Relaxed structures: Pnma Cd2GeAs4(001) on Pnma Sr3GeO(010)

1 cell of Cd2GeAs4(001) on 1 of Sr3GeO(010), with [100] along [100]; the film is strained by −1.6% and −3.9% in the plane and +2.8% along its normal. The learned potential PET-MAD placed the film on the substrate, for up to three pairs of terminations. DFT then relaxed up to 6 Å on each side of the interface, with the rest of the substrate held and the rest of the film rigid, and the same atoms of each slab alone.

The interface (32 As, 16 Cd, 18 Ge, 10 O and 30 Sr atoms), relaxed in r2SCAN+rVV10:
106
Lattice="7.1166 0 0 0 7.1282 0 0 0 64" pbc="T T F"
O 3.639 3.915 6.635
Sr 5.51 5 6.833
Sr 2.041 5.384 6.876
Sr 3.467 2.792 8.663
Sr 7.018 0.613 8.938
Ge 3.856 6.902 8.949
Ge 0.242 3.669 8.989
Sr 5.536 5.107 11.085
Sr 2.006 5.509 11.071
O 0.027 0.052 11.407
O 3.579 3.509 11.479
Sr 5.129 1.579 11.764
Sr 1.606 1.997 11.769
Ge 3.441 0.027 13.963
Ge 6.999 3.537 13.963
Sr 3.603 3.969 13.963
Sr 0.045 6.723 13.963
Sr 5.167 1.61 16.185
Sr 1.608 1.954 16.185
O 0 0 16.48
O 3.558 3.564 16.48
Sr 5.508 5.174 16.774
Sr 1.95 5.518 16.774
Sr 7.072 0.405 18.997
Sr 3.513 3.159 18.997
Ge 0.117 3.591 18.997
Ge 3.675 7.101 18.997
Sr 5.508 5.174 21.22
Sr 1.95 5.518 21.22
O 0 0 21.514
O 3.558 3.564 21.514
Sr 5.167 1.61 21.809
Sr 1.608 1.954 21.809
Ge 3.441 0.027 24.031
Ge 6.999 3.537 24.031
Sr 3.603 3.969 24.031
Sr 0.045 6.723 24.031
Sr 1.65 1.936 26.21
Sr 5.247 1.704 26.252
O 3.56 3.538 26.524
O 0.003 0.053 26.596
Sr 5.429 5.251 26.855
Sr 1.883 5.451 26.873
Ge 0.135 3.63 28.787
Ge 3.632 6.888 29.07
Sr 0.03 0.62 29.178
Sr 3.474 2.831 29.201
Sr 5.449 5.065 30.913
Sr 1.902 5.14 31.283
O 3.665 3.688 31.385
As 6.852 0.009 32.86
As 6.911 3.417 32.995
Cd 4.097 0.23 33.204
Cd 4.193 3.203 33.439
As 0.916 1.668 34.182
Ge 0.453 5.306 34.327
As 2.876 5.332 34.621
As 4.318 1.716 35.695
Ge 6.663 1.734 36.27
As 6.296 5.356 36.412
Cd 3.06 3.705 36.905
Cd 3.059 6.846 36.9
As 0.441 3.619 37.51
As 0.459 7.032 37.569
As 3.965 3.604 39.445
As 3.964 7.032 39.449
Cd 6.565 3.669 40.006
Cd 6.56 6.97 40.009
Ge 3.094 1.754 40.718
As 2.798 5.316 40.703
As 0.764 1.755 41.279
As 6.505 5.318 42.21
As 4.474 1.75 42.785
Ge 4.176 5.319 42.774
Cd 0.705 0.104 43.48
Cd 0.708 3.405 43.483
As 3.303 0.042 44.045
As 3.308 3.464 44.04
As 6.867 0.044 45.985
As 6.867 3.463 45.99
Cd 4.269 0.102 46.546
Cd 4.266 3.406 46.548
As 0.92 1.752 47.245
Ge 0.62 5.318 47.255
As 2.948 5.319 47.819
As 4.325 1.754 48.748
Ge 6.654 1.753 49.311
As 6.358 5.317 49.325
Cd 3.007 3.665 50.019
Cd 3.006 6.971 50.022
As 0.408 3.605 50.582
As 0.407 7.031 50.583
As 3.978 3.619 52.492
As 3.976 7.02 52.495
Cd 6.549 3.749 53.066
Cd 6.546 6.891 53.069
As 2.781 5.317 53.722
Ge 3.166 1.757 53.768
As 0.798 1.755 54.144
As 6.383 5.314 55.339
As 4.404 1.754 55.925
Ge 4.013 5.32 55.892
Cd 0.967 0.008 56.167
Cd 0.97 3.494 56.178
As 3.328 0.044 57.276
As 3.336 3.467 57.28

The strained slab of Pnma Cd2GeAs4(001) alone (32 As, 16 Cd and 8 Ge atoms), relaxed in r2SCAN+rVV10:
56
Lattice="7.1166 0 0 0 7.1282 0 0 0 38.4" pbc="T T F"
As 6.929 0.14 6.91
As 6.929 3.513 6.91
Cd 4.564 0.145 8.028
Cd 4.564 3.507 8.029
As 0.856 1.827 8.308
Ge 0.503 5.39 8.271
As 2.873 5.391 8.801
As 4.362 1.825 10.115
As 6.383 5.39 10.43
Ge 6.726 1.825 10.468
Cd 3.027 3.879 11.125
Cd 3.027 6.901 11.128
As 0.446 3.713 11.703
As 0.445 7.066 11.706
As 3.983 3.675 13.63
As 3.982 7.103 13.633
Cd 6.583 3.74 14.191
Cd 6.578 7.041 14.194
Ge 3.112 1.825 14.903
As 2.816 5.387 14.888
As 0.783 1.826 15.463
As 6.523 5.389 16.395
As 4.492 1.821 16.97
Ge 4.194 5.39 16.959
Cd 0.723 0.176 17.665
Cd 0.726 3.476 17.667
As 3.321 0.113 18.23
As 3.327 3.535 18.225
As 6.885 0.115 20.17
As 6.885 3.534 20.175
Cd 4.287 0.173 20.731
Cd 4.285 3.477 20.733
As 0.939 1.823 21.43
Ge 0.638 5.389 21.44
As 2.966 5.39 22.004
As 4.343 1.825 22.933
Ge 6.672 1.825 23.496
As 6.376 5.389 23.509
Cd 3.025 3.737 24.204
Cd 3.024 7.042 24.207
As 0.426 3.676 24.767
As 0.425 7.102 24.767
As 3.996 3.69 26.677
As 3.994 7.092 26.68
Cd 6.568 3.82 27.251
Cd 6.564 6.962 27.254
As 2.799 5.388 27.907
Ge 3.184 1.828 27.953
As 0.816 1.826 28.329
As 6.401 5.385 29.523
As 4.422 1.826 30.11
Ge 4.031 5.391 30.076
Cd 0.986 0.079 30.352
Cd 0.988 3.565 30.363
As 3.346 0.115 31.461
As 3.354 3.538 31.465
